Relaxed surfaces of La8SiTa6TeO32 (P1)

Miller indices refer to the conventional cell with roughly a = 9.4 Å, b = 11.1 Å, c = 9.5 Å, alpha = 54.5°, beta = 78.3°, gamma = 54.1°. A slab's termination, or an adsorbate's site, needn't be the most stable one. Unless it was free, the lattice is the bulk crystal's, which may come from another functional.

A (100) slab (16 La, 64 O, 2 Si, 12 Ta and 2 Te atoms), relaxed in r2SCAN with the first 40 atoms held:
96
Lattice="9.5586 0 0 3.0977 9.0402 0 0 0 28.8403" pbc="T T F"
O 3.168 0.943 11.893
Ta 5.01 1.718 11.935
O 6.811 2.636 11.931
Te 8.013 4.179 11.86
O 9.358 5.584 11.926
Ta 4.882 8.551 11.892
Ta 11.307 6.231 11.963
O 3.535 7.042 11.955
O 4.301 3.021 13.125
O 9.067 3.127 13.063
La 1.893 2.832 13.228
La 4.852 5.313 13.214
O 10.656 7.528 13.209
La 8.179 7.458 13.25
O 5.807 7.58 13.277
La 8.158 0.786 13.388
O 7.267 4.981 13.446
O 0.958 0.502 13.495
O 5.652 0.755 13.593
O 2.345 5.188 13.559
O 8.97 6.486 15.247
O 2.677 1.952 15.276
O 4.308 6.327 15.28
O 7.672 1.772 15.471
O 5.618 4 15.543
O 10.422 3.92 15.609
La 8.09 4.166 15.611
La 11.374 6.27 15.638
O 7.242 8.478 15.633
La 4.809 8.68 15.572
La 5.104 1.668 15.727
O 11.909 8.604 15.738
Si 8.271 0.782 16.833
Ta 4.972 5.246 16.828
O 9.966 1.487 16.862
Ta 1.83 2.84 16.858
O 3.157 4.413 16.859
O 6.819 5.983 16.852
Ta 8.297 7.48 16.872
O 9.593 8.924 16.886
O 8.888 2.942 7.83
O 4.099 3.031 7.87
O 10.355 7.453 7.888
O 0.759 0.45 8.004
O 5.654 7.333 8.126
O 5.424 0.598 8.228
O 2.208 5.128 8.26
O 6.986 5.076 8.384
La 9.35 5.236 8.439
La 6.384 2.843 8.535
La 3.215 7.268 8.625
La 3.172 0.472 8.676
Ta 9.586 1.747 9.125
O 7.815 0.891 9.342
Ta 3.279 3.963 9.278
Si 6.273 6.285 9.334
Ta 9.52 8.416 9.282
O 1.844 2.518 9.356
O 8.041 7.126 9.369
O 4.64 5.414 9.473
O 4.622 2.677 10.323
O 8.799 3.497 10.286
O 10.912 7.239 10.359
O 5.78 7.611 10.491
O 0.561 0.582 10.79
O 6.719 5.286 10.983
O 5.722 0.065 11.101
O 2.407 4.567 11.078
O 3.204 1.715 17.844
O 9.576 6.232 17.809
O 4.239 6.979 17.755
O 7.606 2.017 17.994
O 11.752 8.774 18.319
O 5.391 4.145 18.389
O 10.666 3.59 18.52
O 7.455 8.081 18.548
O 1.674 0.019 19.337
O 2.206 6.148 19.35
Te 3.451 7.655 19.345
O 8.167 4.408 19.448
O 5.289 1.632 19.531
Ta 6.735 3.042 19.527
Ta 9.975 5.26 19.536
Ta 3.555 0.704 19.58
La 9.878 8.787 19.908
La 3.58 4.185 20.146
La 9.946 1.958 20.233
La 6.853 6.385 20.402
O 4.512 6.511 20.417
O 9.228 6.637 20.605
O 7.656 1.9 20.735
O 2.765 2.049 20.656
O 12.166 8.523 20.781
O 5.866 4.103 20.884
O 10.649 4.199 20.952
O 7.179 8.611 20.997

A (010) slab (16 La, 64 O, 2 Si, 12 Ta and 2 Te atoms), relaxed in r2SCAN with the first 36 atoms held:
96
Lattice="9.4357 0 0 -1.9304 9.3617 0 0 0 29.721" pbc="T T F"
O 5.708 6.225 12.286
O 0.393 4.743 13.09
La 5.866 1.221 13.226
O 5.41 3.651 13.4
O 4.549 8.327 13.425
O 8.736 2.282 13.53
O 2.496 6.391 13.626
Ta 6.356 7.714 13.551
La 2.657 3.865 13.731
Ta 0.51 6.592 13.737
O 3.521 1.577 13.859
O 8.013 6.581 13.978
O 0.465 8.573 14.28
O 6.86 9.27 14.635
O 1.271 1.688 15.086
Si 8.837 1.648 15.219
O 7.067 1.895 15.234
La 6.81 4.464 15.164
O 5.799 6.734 15.205
Te 2.89 0.686 15.448
O 3.811 4.666 15.626
O 0.964 6.012 15.638
O 2.733 9.337 15.577
La 3.517 7.063 15.716
O -0.393 3.504 15.91
O 3.604 2.06 16.646
O 8.794 1.088 16.85
La 7.185 8.005 16.888
O 0.281 9.095 16.942
O 7.842 5.656 17.013
Ta 0.176 4.944 17.079
O 5.773 3.69 17.168
La 6.1 1.2 17.266
Ta 3.777 3.935 17.381
O 4.895 8.303 17.43
O 1.852 3.914 17.647
O 3.197 6.137 7.687
O 1.246 2.634 7.906
O 0.597 7.319 7.881
La 1.961 0.42 8.016
O 7.525 5.071 8.175
Te 5.864 5.949 8.217
O 8.893 0.44 8.331
Si 2.151 7.142 8.37
O 6.209 1.814 8.488
La 8.442 2.818 8.471
O 2.63 8.71 8.645
O 3.394 1.672 9.428
La 2.546 3.982 9.36
O 6.556 7.224 9.444
O 5.123 4.882 9.563
Ta 5.163 0.96 9.721
O 1.944 6.393 9.846
La -0.486 6.406 10.002
O -0.712 8.908 9.985
O 0.257 4.145 10.119
Ta 6.674 9.202 10.104
O 4.78 9.089 10.38
O 8.628 1.701 10.726
O 5.568 2.444 11.056
O 4.424 0.07 11.534
O 7.529 4.314 11.529
Ta 5.549 4.348 11.649
O 3.604 4.601 11.604
La 3.381 7.183 11.593
O 1.572 2.648 11.868
Ta -0.247 3.244 11.922
La 2.158 0.344 12.041
O 0.553 7.284 11.979
O 7.153 8.565 11.961
O 3.838 5.796 17.925
O 0.687 6.585 18.32
O 2.642 8.624 18.635
La 0.435 1.885 18.725
O -0.322 4.129 18.872
Ta 0.758 8.424 18.926
O -1.304 8.791 18.954
O 7.355 1.871 19.219
O 4.345 3.31 19.318
Ta 4.188 7.392 19.253
O 6.007 6.696 19.411
O 2.664 1.089 19.46
La 6.848 4.486 19.523
O 3.123 6.455 20.407
O 4.818 8.769 20.47
Ta 3.561 2.275 20.628
La 0.957 5.47 20.589
O 0.526 7.912 20.683
Ta 6.973 1.374 20.992
O 8.178 5.817 20.991
La 7.337 7.922 20.957
O 1.651 2.935 21.056
O 4.878 1.246 21.389
O 6.718 3.149 21.449
O 8.661 0.922 21.574
O 2.729 3.661 21.793

A (111) slab (16 La, 64 O, 2 Si, 12 Ta and 2 Te atoms), relaxed in r2SCAN with the first 41 atoms held:
96
Lattice="9.4054 0 0 -1.9038 9.3646 0 0 0 29.9732" pbc="T T F"
O 3.054 1.244 12.087
O -0.935 8.691 12.327
Ta 6.674 9.316 12.27
O -0.002 3.99 12.449
O 6.492 5.261 12.441
O 5.04 2.92 12.623
La -0.451 6.369 12.654
O -0.23 1.395 13.499
O 4.926 0.43 13.716
La 3.207 7.271 13.827
O 6.039 8.304 13.814
O 3.924 5 13.864
Ta 5.711 4.327 13.961
O 1.89 3.023 14.058
La 2.05 0.524 14.208
Ta -0.093 3.357 14.247
O 7.365 3.218 14.4
O 0.956 7.604 14.433
O -0.02 5.194 14.866
O 6.277 5.815 15.107
O 5.132 3.399 15.634
La 6.062 1.164 15.709
O -1.084 7.514 15.724
Ta 6.411 7.745 15.702
O 4.372 8.014 15.763
O 3.274 1.308 16.05
O 2.128 6.088 16.036
Si 0.543 6.763 15.954
O 0.41 2.64 16.099
La 2.827 3.8 16.179
O 8.445 0.247 16.384
O 1.076 8.113 17.079
La 6.573 4.643 17.308
O 7.239 2.383 17.434
O -0.151 5.781 17.393
O 6.131 7.057 17.481
Ta 9.012 1.72 17.61
O 5.156 0.391 17.749
Ta 3.163 0.561 17.808
La 3.422 7.237 17.792
O 4.295 4.978 17.852
O 1.893 1.885 7.775
O 0.092 4.055 8.227
O 4.051 3.411 8.388
Ta 1.956 3.58 8.448
La -0.618 6.485 8.416
O -1.41 8.602 8.393
O 6.652 1.983 8.588
O 6.266 6.475 8.753
O 2.189 5.579 8.88
La 5.77 8.989 8.88
O 3.659 8.009 9
Si 5.327 2.748 9.132
La 1.916 0.505 9.757
O 0.834 7.682 9.817
O 4.575 1.639 10.144
O 6.022 3.924 10.065
Ta 2.618 6.993 10.116
O 1.616 2.995 10.171
La 8.373 3.19 10.243
O 8.109 5.635 10.45
Ta 6.049 5.884 10.502
O 9.051 0.905 10.551
O 4.151 5.827 10.853
O 6.121 7.795 11.115
O 2.938 8.543 11.546
O 6.841 1.051 11.768
Te 4.944 1.053 11.949
La 2.737 3.926 12.044
O 1.829 6.154 11.968
O 1.212 0.582 18.198
O 3.212 2.506 18.393
O 0.121 3.333 18.768
O 2.037 5.325 19.058
Te 0.156 5.226 19.205
O 7.614 5.446 19.34
La 7.205 7.987 19.302
O 8.459 0.892 19.41
Ta 3.632 4.041 19.655
O 4.704 8.054 19.691
O 3.735 0.035 19.811
O 0.108 7.146 19.841
O 5.454 3.416 19.863
La 6.201 1.189 20.058
O 2.607 3.165 20.91
O 4.248 5.509 20.885
O 0.011 4.697 21.006
Ta 1.022 8.295 21.035
La 0.44 2.218 21.052
La 6.785 4.632 21.402
Ta 4.482 7.464 21.436
O 7.622 2.584 21.53
O 6.313 7.083 21.682
O -0.337 9.308 21.724
O 2.404 7.411 21.913
O 4.339 9.213 22.01

A (011) slab (16 La, 64 O, 2 Si, 12 Ta and 2 Te atoms), relaxed in r2SCAN with the first 43 atoms held:
96
Lattice="9.4357 0 0 4.6425 8.3527 0 0 0 31.7649" pbc="T T F"
O 9.66 1.057 12.144
La 7.378 1.664 12.11
O 12.086 5.302 12.255
O 6.582 5.029 12.458
Ta 4.632 5.124 12.463
O 8.896 6.588 12.832
O 4.825 1.077 12.985
Ta 8.239 4.82 13.567
O 4.595 3.662 13.811
O 4.477 6.319 13.936
La 11.16 6.712 13.913
O 2.267 2.098 13.973
O 10.082 4.504 14.036
La 5.878 8.255 14.099
O 7.672 0.403 14.151
O 7.685 3.065 14.327
Ta 4.037 1.804 14.625
O 7.803 5.757 15.19
O 3.468 0.077 15.301
Ta 7.638 1.569 15.652
O 9.634 1.264 15.76
O 5.713 1.79 15.801
La 4.934 4.969 15.964
O 12.024 5.695 15.966
La 10.611 3.462 16.104
O 3.474 2.944 16.195
O 6.134 7.048 16.368
O 9.775 6.817 16.475
Si 7.904 6.914 16.575
O 7.464 0.005 16.921
O 8.153 2.885 17.091
Te 11.393 6.637 17.525
O 7.858 5.547 17.8
O 7.862 8.056 17.866
La 0.525 0.119 17.975
O 5.547 4.029 18.023
La 4.393 1.775 18.136
O 1.602 2.231 18.213
O 10.899 4.894 18.232
O 3.731 6.4 18.207
Ta 7.354 3.836 18.619
O 10.715 7.467 19.09
O 6.706 2.001 19.29
O 5.465 1.985 7.731
O 9.844 2.586 7.697
La 7.753 1.411 8.012
O 11.103 7.766 8.034
La 8.884 8.281 8.138
O 3.144 2.807 8.294
O 5.363 4.695 8.667
Si 10.982 2.955 8.765
O 6.616 7.593 9.095
Te 4.879 3 9.256
O 10.826 4.368 9.532
O 8.561 0.246 9.758
O 6.743 2.789 9.882
La 11.837 6.45 9.88
O 1.468 1.828 9.965
O 9.131 6.874 10.009
O 4.509 1.195 10.097
La 7.253 5.305 10.181
Ta 0.907 0.013 10.484
O 4.25 3.712 10.918
O 4.937 6.521 11.035
O 11.041 7.867 11.602
Ta 9.07 8.089 11.603
O 7.131 8.148 11.712
O 8.686 3.882 11.781
La 10.944 3.222 12.021
Ta 10.993 3.455 19.704
O 9.044 3.637 19.764
O 3.527 3.245 19.857
O 5.882 7.46 19.975
O 4.502 0.744 20.295
O 6.806 4.704 20.302
La 4.586 5.378 20.311
La 8.189 6.903 20.254
O 8.443 0.397 20.535
Ta 6.522 0.534 20.679
O 11.433 4.999 20.927
O 1.352 2.023 20.952
Ta 0.699 0.226 21.743
O 10.689 7.403 21.776
O 6.276 1.815 22.029
La 3.721 1.991 22.081
La 8.31 3.167 22.186
O 7.165 8.346 22.22
O 8.743 5.576 22.268
O 4.782 6.798 22.388
Ta 10.598 5.525 22.582
O 4.362 4.145 22.762
O 9.258 1.168 23.027
O 10.421 3.755 23.081
Ta 4.196 5.677 23.823
O 11.765 6.022 24.065
O 5.202 5.62 25.242
